Relaxed surfaces of SnHo2I2 (P-3m1)

Miller indices refer to the conventional cell with roughly a = 4.3 Å, c = 10.6 Å. A slab's termination, or an adsorbate's site, needn't be the most stable one. Unless it was free, the lattice is the bulk crystal's, which may come from another functional.

A (0001) slab (2 Ho, 2 I and 1 Sn atoms), relaxed in r2SCAN+rVV10:
5
Lattice="4.3265 0 0 -2.1633 3.7469 0 0 0 22.5091" pbc="T T F"
I 0 2.498 7.671
Ho 2.163 1.249 9.585
Sn 0 0 11.255
Ho 0 2.498 12.924
I 2.163 1.249 14.838
